Relaxed point defects in Hg2AlBr5 (P21)

Each is one defect in a periodic cell, named by the atoms that it adds and removes. Nearby atoms may have rearranged, and its site needn't be the most stable one. Unless it was free, the lattice is the bulk crystal's, which may come from another functional.

One Hg vacancy (Al8Br40Hg15), relaxed in r2SCAN+rVV10:
63
Lattice="-8.3576 10.5203 0.728 0 21.0406 0 -16.2907 10.5203 -10.1504" pbc="T T T"
Br -18.61 18.679 -9.756
Br -18.926 22.848 -9.724
Hg -17.108 25.286 -9.703
Br -18.658 29.381 -9.62
Br -18.461 33.28 -9.554
Br -15.056 10.58 -9.024
Hg -15.538 21.947 -8.899
Al -20.534 24.012 -8.475
Al -20.357 34.36 -8.539
Br -19.524 26.03 -7.883
Br -19.536 36.384 -7.866
Br -12.605 22.428 -7.556
Br -16.004 24.136 -7.613
Br -12.492 29.304 -7.48
Br -15.918 27.756 -7.392
Br -12.649 12.371 -7.252
Br -15.941 16.876 -7.276
Br -12.559 18.831 -7.286
Br -17.258 20.418 -6.482
Br -17.407 31.104 -6.177
Hg -13.048 27.132 -6.13
Hg -13.063 16.619 -6.045
Al -16.515 18.393 -5.623
Al -16.497 29.078 -5.58
Hg -11.632 9.568 -5.423
Br -9.826 13.575 -5.285
Br -9.899 24.089 -5.334
Hg -11.481 19.982 -5.161
Br -9.782 17.454 -5.066
Br -9.903 28.013 -5.092
Br -14.727 22.729 -4.465
Br -14.797 33.322 -4.389
Hg -12.983 14.702 -4.321
Hg -12.884 25.291 -4.319
Br -14.624 29.35 -4.253
Br -14.736 18.758 -4.207
Al -7.984 13.304 -3.945
Al -8.118 23.84 -3.898
Hg -11.494 11.346 -3.559
Hg -11.575 21.809 -3.339
Br -7.168 15.347 -3.238
Br -7.302 25.867 -3.138
Br -12.023 13.478 -2.154
Br -8.566 12.025 -2.081
Br -11.97 17.215 -2.087
Br -8.699 22.551 -2.059
Br -12.125 24.062 -2.132
Br -8.736 29.271 -2.101
Br -8.492 18.912 -2.003
Br -12.082 27.663 -1.829
Br -4.963 10.024 -1.652
Br -4.924 20.63 -1.632
Al -4.186 7.958 -0.956
Hg -9.043 16.66 -0.91
Al -4.218 18.591 -0.813
Hg -9.224 27.014 -0.75
Hg -1.206 3.864 -0.551
Hg -7.824 9.359 -0.087
Br -5.78 24.04 0.111
Hg -7.654 20.109 0.181
Br -5.873 27.916 0.204
Br -6.086 13.906 0.38
Br -5.944 17.665 0.452
